Relaxed point defects in S3CaAl2Te2Mg (P3m1)

Each is one defect in a periodic cell, named by the atoms that it adds and removes. Nearby atoms may have rearranged, and its site needn't be the most stable one. Unless it was free, the lattice is the bulk crystal's, which may come from another functional.

Be in place of one Al atom (Al13BeCa7Mg7S21Te14, charge -1), relaxed in r2SCAN+rVV10:
63
Lattice="8.0407 6.9634 0 -2.0102 10.4451 0 0 0 16.3397" pbc="T T T"
S 0.001 0.005 0.034
S 2.006 3.479 0.033
S -0.002 6.971 0.038
S 4.016 6.958 0.038
S 2.018 10.443 0.038
S 6.034 10.443 0.033
S 4.02 13.926 0.043
Ca -0.001 2.322 1.664
Ca 2.004 5.802 1.658
Ca 6.027 5.807 1.661
Ca 0.003 9.29 1.658
Ca 4.024 9.278 1.659
Ca 2.006 12.761 1.66
Ca 6.036 12.766 1.661
S -0.001 4.642 3.202
S 4.016 4.641 3.198
S 2.009 8.123 3.2
S 6.031 8.124 3.2
S -0.003 11.607 3.2
S 4.021 11.604 3.197
S 6.03 15.09 3.197
Al 0.005 4.634 5.357
Al 4.027 4.636 5.354
Al 2.017 8.121 5.355
Al 6.039 8.121 5.355
Al 0.002 11.602 5.355
Al 4.027 11.599 5.352
Al 6.038 15.083 5.352
Te -0.001 2.317 6.628
Te 2.009 5.801 6.623
Te 6.033 5.803 6.623
Te -0.002 9.285 6.626
Te 4.023 9.282 6.626
Te 2.01 12.761 6.623
Te 6.029 12.765 6.625
Te 4.033 4.661 10.292
Te 2.013 8.12 10.29
Te 3.998 11.602 10.29
Te 6.042 15.066 10.296
Te -0.002 4.522 10.362
Te 6.135 8.186 10.365
Te -0.091 11.671 10.361
Al 1.963 5.78 11.526
Al 6.046 5.848 11.528
Al -0.003 9.335 11.524
Al 4.056 9.264 11.526
Al 6.05 12.727 11.529
Al 1.965 12.766 11.531
Be -0.009 2.329 11.61
S 0.001 2.322 13.613
S 2.012 5.809 13.711
S 6.032 5.793 13.713
S 0.007 9.28 13.709
S 4.015 9.279 13.712
S 2.019 12.771 13.715
S 6.023 12.771 13.714
Mg 0 4.573 14.848
Mg 6.093 8.156 14.849
Mg -0.058 11.64 14.849
Mg 4.017 4.646 14.919
Mg 2.011 8.123 14.922
Mg 4.021 11.599 14.917
Mg 6.037 15.089 14.918

Be in place of one Al atom (Al13BeCa7Mg7S21Te14, charge +1), loosely relaxed in r2SCAN+rVV10:
63
Lattice="8.0407 6.9634 0 -2.0102 10.4451 0 0 0 16.3397" pbc="T T T"
S 2.144 3.469 0.029
S -1.959 10.335 0.024
S 4.123 13.852 0.04
S 0.059 6.94 0.073
S 4.037 6.936 0.06
S 2.102 10.42 0.051
Ca 0.165 2.214 1.629
Ca 2.051 5.712 1.722
Ca 6.071 5.783 1.691
Ca 0.048 9.274 1.696
Ca 2.115 12.748 1.696
Ca 3.898 9.146 1.824
Ca 6.102 12.93 1.822
S -0.004 4.538 3.133
S 6.092 8.151 3.12
S 4.137 11.541 3.148
S 4.089 4.616 3.215
S 0.117 11.573 3.204
S 1.936 8.01 3.262
S 6.073 15.19 3.271
Al 0.04 4.582 5.311
Al 6.094 8.101 5.299
Al 4.082 11.565 5.328
Al 4.072 4.613 5.379
Al 2.03 8.079 5.43
Al 0.058 11.57 5.37
Al 6.083 15.087 5.438
Te 0.041 2.283 6.6
Te 2.02 5.739 6.617
Te 6.049 5.817 6.628
Te 4.078 9.249 6.586
Te 2.077 12.729 6.605
Te 6.081 12.725 6.594
Te 0.045 9.286 6.689
Te 3.916 4.722 10.211
Te 1.861 8.236 10.246
Te 5.933 15.169 10.237
Te 3.855 11.681 10.285
Te -0.16 4.607 10.4
Te 5.973 8.287 10.415
Te -0.365 11.794 10.652
Al 1.872 5.88 11.457
Al 5.921 5.89 11.466
Al 3.876 9.343 11.522
Al 1.839 12.867 11.504
Al 5.905 12.862 11.491
Al -0.138 9.37 11.565
Be -0.355 2.531 11.729
S 2.137 5.915 13.642
S 6.011 5.648 13.652
S -0.011 9.263 13.746
S 3.98 9.328 13.712
S 1.916 12.811 13.693
S 6.027 12.807 13.681
S -0.074 2.351 13.841
Mg 3.901 11.734 14.691
Mg 0.22 4.974 14.841
Mg 5.846 7.787 14.838
Mg 4.025 4.602 14.938
Mg 2.023 8.181 14.912
Mg 6.056 15.062 14.931
Mg 0.063 11.539 14.997
S 6.762 10.036 15.535

Be in place of one Al atom (Al13BeCa7Mg7S21Te14, atomic moments summing to 0.6 μB), relaxed in r2SCAN+rVV10:
63
Lattice="8.0407 6.9634 0 -2.0102 10.4451 0 0 0 16.3397" pbc="T T T"
S 1.991 3.481 0.025
S -0.011 6.979 0.033
S 4.005 6.959 0.033
S 8.034 6.98 0.024
S 2.014 10.448 0.032
S 6.033 10.443 0.022
S 4.012 13.935 0.033
Ca -0.007 2.325 1.686
Ca 1.995 5.808 1.675
Ca 6.017 5.81 1.675
Ca -0.003 9.297 1.675
Ca 4.015 9.282 1.676
Ca 2.002 12.766 1.674
Ca 6.025 12.774 1.674
S -0.013 4.649 3.2
S 4.006 4.645 3.196
S 2 8.128 3.201
S 6.022 8.127 3.197
S -0.006 11.612 3.2
S 4.015 11.608 3.194
S 6.021 15.098 3.195
Al -0.002 4.638 5.357
Al 4.021 4.639 5.354
Al 2.007 8.126 5.358
Al 6.031 8.123 5.354
Al 0 11.607 5.357
Al 4.021 11.603 5.351
Al 6.031 15.09 5.352
Te -0.007 2.318 6.623
Te 2.003 5.803 6.62
Te 6.027 5.807 6.623
Te -0.01 9.29 6.625
Te 4.017 9.286 6.622
Te 2.007 12.765 6.622
Te 6.023 12.769 6.62
Te -0.014 4.51 10.328
Te 4.05 4.671 10.264
Te 2.016 8.088 10.266
Te 6.15 8.197 10.329
Te 3.999 11.584 10.262
Te -0.072 11.666 10.326
Te 6.062 15.067 10.262
Al 1.99 5.743 11.542
Al 6.083 5.833 11.54
Al 4.061 9.247 11.536
Al 0.024 9.313 11.533
Al 6.043 12.712 11.538
Al 1.996 12.759 11.536
Be 0.064 2.27 11.619
S 0.026 2.306 13.591
S 2.009 5.794 13.714
S 6.046 5.804 13.712
S 0.017 9.281 13.707
S 4.021 9.271 13.71
S 2.027 12.774 13.71
S 6.031 12.765 13.711
Mg -0.005 4.583 14.896
Mg 4.02 4.651 14.946
Mg 6.08 8.163 14.896
Mg -0.039 11.634 14.888
Mg 4.017 11.597 14.939
Mg 6.042 15.09 14.943
Mg 2.011 8.124 14.953

Be in place of one Al atom (Al13BeCa7Mg7S21Te14, charge +2, atomic moments summing to 0.6 μB), loosely relaxed in r2SCAN+rVV10:
63
Lattice="8.0407 6.9634 0 -2.0102 10.4451 0 0 0 16.3397" pbc="T T T"
S 2.147 3.472 0.025
S -1.961 10.329 0.023
S 2.102 10.424 0.049
S 4.116 13.852 0.033
S 0.054 6.942 0.074
S 4.029 6.939 0.063
Ca 0.165 2.214 1.621
Ca 2.046 5.711 1.725
Ca 6.064 5.785 1.692
Ca 0.043 9.276 1.697
Ca 2.112 12.752 1.699
Ca 3.882 9.145 1.842
Ca 6.094 12.944 1.834
S -0.014 4.536 3.135
S 6.09 8.157 3.122
S 4.084 4.62 3.227
S 4.13 11.547 3.159
S 0.112 11.578 3.209
S 1.918 8.004 3.277
S 6.064 15.206 3.282
Al 0.015 4.599 5.308
Al 6.067 8.121 5.296
Al 4.061 11.587 5.333
Al 4.052 4.631 5.386
Al 2.003 8.098 5.439
Al 0.036 11.594 5.369
Al 6.065 15.106 5.444
Te 0.023 2.291 6.617
Te 2.002 5.743 6.635
Te 4.062 9.263 6.607
Te 2.062 12.739 6.629
Te 6.07 12.733 6.619
Te 6.044 5.832 6.651
Te 0.028 9.308 6.714
Te 3.922 4.728 10.18
Te 1.876 8.215 10.224
Te 5.952 15.161 10.214
Te 3.857 11.671 10.253
Te -0.149 4.592 10.36
Te 5.984 8.285 10.376
Te -0.36 11.797 10.575
Al 1.899 5.851 11.463
Al 5.945 5.868 11.472
Al 3.894 9.329 11.53
Al 5.914 12.834 11.503
Al 1.86 12.851 11.494
Al -0.104 9.358 11.563
Be -0.302 2.484 11.744
S 6.016 5.644 13.649
S 2.147 5.918 13.638
S -0.002 9.261 13.737
S 3.988 9.329 13.71
S 1.904 12.81 13.676
S 6.029 12.801 13.684
S -0.018 2.328 13.825
Mg 3.882 11.742 14.695
Mg 4.024 4.597 14.947
Mg 0.235 4.985 14.854
Mg 5.834 7.771 14.854
Mg 2.029 8.185 14.926
Mg 6.06 15.062 14.946
Mg 0.068 11.53 15.012
S 6.804 10.009 15.476
